Relaxed structures from a DFT study of these cases:
- Ga in place of one Ni atom 0.2 Å below the Al/Ni-terminated NiAl(110) surface
- Ga in place of one Ni atom 2.1 Å below the Al/Ni-terminated NiAl(110) surface
- Ga in place of one Ni atom 4.2 Å below the Al/Ni-terminated NiAl(110) surface

They can include metastable forms, forms that only their symmetry keeps from distorting, and reference structures, such as a clean host or a free molecule. Many lattices were held, and may come from another functional. Learned potentials proposed many of the starting structures, and made any amorphous part.

A slab (36 Al, 1 Ga and 35 Ni atoms), relaxed in rev-vdW-DF2 with the first 24 atoms held:
72
Lattice="8.6358 0 0 -2.8786 8.1419 0 0 0 23.7" pbc="T T F"
Ni 0 0 5.5
Al 6.237 0.678 5.5
Ni 3.838 1.357 5.5
Al 1.439 2.035 5.5
Ni -0.96 2.714 5.5
Al 5.277 3.392 5.5
Ni 2.879 4.071 5.5
Al 0.48 4.75 5.5
Ni -1.919 5.428 5.5
Al 4.318 6.106 5.5
Ni 1.919 6.785 5.5
Al -0.48 7.463 5.5
Al 4.318 0 7.535
Ni 1.919 0.678 7.535
Al -0.48 1.357 7.535
Ni 5.757 2.035 7.535
Al 3.358 2.714 7.535
Ni 0.959 3.392 7.535
Al -1.439 4.071 7.535
Ni 4.798 4.75 7.535
Al 2.399 5.428 7.535
Ni 0 6.106 7.535
Al -2.399 6.785 7.535
Ni 3.838 7.463 7.535
Ni 8.629 0.001 9.571
Al 6.235 0.68 9.559
Ni 3.835 1.358 9.561
Al 1.439 2.035 9.578
Ni -0.957 2.713 9.561
Al 5.279 3.391 9.559
Ni 2.886 4.07 9.571
Al 0.482 4.746 9.575
Ni -1.913 5.429 9.561
Al 4.318 6.106 9.557
Ni 1.913 6.784 9.561
Al -0.482 7.467 9.575
Al 4.315 0.004 11.593
Ni 1.915 0.682 11.631
Al -0.474 1.363 11.61
Ni 5.757 2.036 11.581
Al 3.353 2.708 11.61
Ni 0.964 3.388 11.631
Al -1.436 4.067 11.593
Ni 4.787 4.745 11.577
Al 2.397 5.427 11.599
Ni 0 6.106 11.614
Al -2.397 6.786 11.599
Ni 3.849 7.468 11.577
Ni 0.03 -0.001 13.644
Al 6.257 0.696 13.601
Ni 3.819 1.328 13.639
Ni -0.94 2.743 13.639
Al 5.258 3.375 13.601
Ni 2.85 4.071 13.644
Ni 6.705 5.411 13.597
Al 4.318 6.106 13.61
Ni 1.931 6.802 13.598
Al 1.44 2.035 13.694
Al 0.473 4.785 13.662
Al -0.473 7.428 13.661
Ni 5.758 2.036 15.545
Ni 4.806 4.704 15.528
Ni 3.83 7.508 15.527
Ni 1.942 0.6 15.612
Ni 0.938 3.47 15.612
Al 4.39 0.049 15.749
Al 7.125 4.023 15.749
Al 2.505 5.452 15.732
Al 6.131 6.76 15.732
Al -0.463 1.369 15.774
Al 3.343 2.702 15.774
Ga 0 6.107 16.375

A slab (36 Al, 1 Ga and 35 Ni atoms), relaxed in rev-vdW-DF2 with the first 24 atoms held:
72
Lattice="8.6358 0 0 -2.8786 8.1419 0 0 0 23.7" pbc="T T F"
Ni 0 0 5.5
Al 6.237 0.678 5.5
Ni 3.838 1.357 5.5
Al 1.439 2.035 5.5
Ni -0.96 2.714 5.5
Al 5.277 3.392 5.5
Ni 2.879 4.071 5.5
Al 0.48 4.75 5.5
Ni -1.919 5.428 5.5
Al 4.318 6.106 5.5
Ni 1.919 6.785 5.5
Al -0.48 7.463 5.5
Al 4.318 0 7.535
Ni 1.919 0.678 7.535
Al -0.48 1.357 7.535
Ni 5.757 2.035 7.535
Al 3.358 2.714 7.535
Ni 0.959 3.392 7.535
Al -1.439 4.071 7.535
Ni 4.798 4.75 7.535
Al 2.399 5.428 7.535
Ni 0 6.106 7.535
Al -2.399 6.785 7.535
Ni 3.838 7.463 7.535
Ni 0 0 9.565
Al 6.237 0.678 9.57
Ni 3.842 1.347 9.552
Al 1.439 2.032 9.567
Ni 7.672 2.714 9.56
Al 5.277 3.391 9.567
Ni 2.879 4.071 9.578
Al 0.48 4.751 9.567
Ni -1.915 5.428 9.56
Al 4.319 6.109 9.567
Ni 1.915 6.795 9.552
Al -0.48 7.464 9.571
Al 4.318 0 11.619
Ni 1.93 0.678 11.607
Al 8.152 1.348 11.598
Ni 5.753 2.029 11.61
Al 3.366 2.702 11.579
Ni 0.939 3.383 11.589
Al -1.439 4.07 11.599
Ni 4.82 4.759 11.589
Al 2.392 5.44 11.579
Ni 0.005 6.112 11.611
Al -2.394 6.794 11.598
Ni 3.829 7.463 11.607
Ni 0.001 0 13.642
Ni 3.832 1.391 13.637
Al 1.403 1.965 13.644
Ni -0.922 2.69 13.629
Al 5.374 3.373 13.645
Al 0.385 4.768 13.645
Ni 6.681 5.451 13.629
Al 4.356 6.177 13.644
Ni 1.927 6.751 13.637
Al 6.227 0.674 13.657
Al -0.468 7.467 13.658
Ga 2.88 4.07 13.879
Ni 1.924 0.676 15.601
Ni 5.769 2.034 15.597
Ni 1.018 3.41 15.575
Ni 4.742 4.731 15.575
Ni -0.009 6.107 15.597
Ni 3.836 7.466 15.601
Al 4.319 0 15.763
Al -0.473 1.361 15.787
Al -1.438 4.071 15.771
Al 6.233 6.779 15.786
Al 3.397 2.622 16.059
Al 2.363 5.52 16.057

A slab (36 Al, 1 Ga and 35 Ni atoms), relaxed in rev-vdW-DF2 with the first 24 atoms held:
72
Lattice="8.6358 0 0 -2.8786 8.1419 0 0 0 23.7" pbc="T T F"
Ni 0 0 5.5
Al 6.237 0.678 5.5
Ni 3.838 1.357 5.5
Al 1.439 2.035 5.5
Ni -0.96 2.714 5.5
Al 5.277 3.392 5.5
Ni 2.879 4.071 5.5
Al 0.48 4.75 5.5
Ni -1.919 5.428 5.5
Al 4.318 6.106 5.5
Ni 1.919 6.785 5.5
Al -0.48 7.463 5.5
Al 4.318 0 7.535
Ni 1.919 0.678 7.535
Al -0.48 1.357 7.535
Ni 5.757 2.035 7.535
Al 3.358 2.714 7.535
Ni 0.959 3.392 7.535
Al -1.439 4.071 7.535
Ni 4.798 4.75 7.535
Al 2.399 5.428 7.535
Ni 0 6.106 7.535
Al -2.399 6.785 7.535
Ni 3.838 7.463 7.535
Al 5.295 3.354 9.525
Al 4.3 6.144 9.526
Ni 8.628 0.004 9.567
Al 6.237 0.679 9.6
Ni 3.845 1.352 9.567
Al 1.44 2.031 9.569
Ni -0.955 2.708 9.573
Ni 2.881 4.07 9.576
Al 0.48 4.749 9.569
Ni 6.714 5.428 9.576
Ni 1.914 6.791 9.573
Al -0.481 7.468 9.569
Al 4.323 0.003 11.62
Ni 1.918 0.678 11.626
Al 8.149 1.354 11.62
Al 3.33 2.633 11.617
Ni 1.008 3.373 11.619
Al -1.339 4.038 11.615
Al 2.299 5.461 11.615
Ni -0.049 6.125 11.619
Al -2.372 6.865 11.617
Ni 5.758 2.06 11.652
Ga 4.798 4.748 11.694
Ni 3.835 7.44 11.651
Ni 2.913 4.088 13.613
Ni 6.681 5.41 13.613
Ni -0.006 0.018 13.658
Al 6.236 0.678 13.691
Ni 3.842 1.338 13.658
Al 1.448 2.042 13.678
Ni -0.95 2.703 13.651
Al 0.479 4.749 13.668
Ni 1.908 6.796 13.651
Al -0.49 7.456 13.678
Al 5.302 3.319 13.802
Al 4.291 6.179 13.801
Ni 1.918 0.678 15.598
Ni 0.953 3.402 15.599
Ni 4.796 4.749 15.634
Ni 0.004 6.095 15.599
Ni 5.773 1.977 15.688
Ni 3.82 7.52 15.688
Al -0.458 1.368 15.83
Al 3.347 2.715 15.809
Al -1.439 4.073 15.813
Al 2.396 5.425 15.813
Al -2.39 6.782 15.808
Al 1.415 8.13 15.83
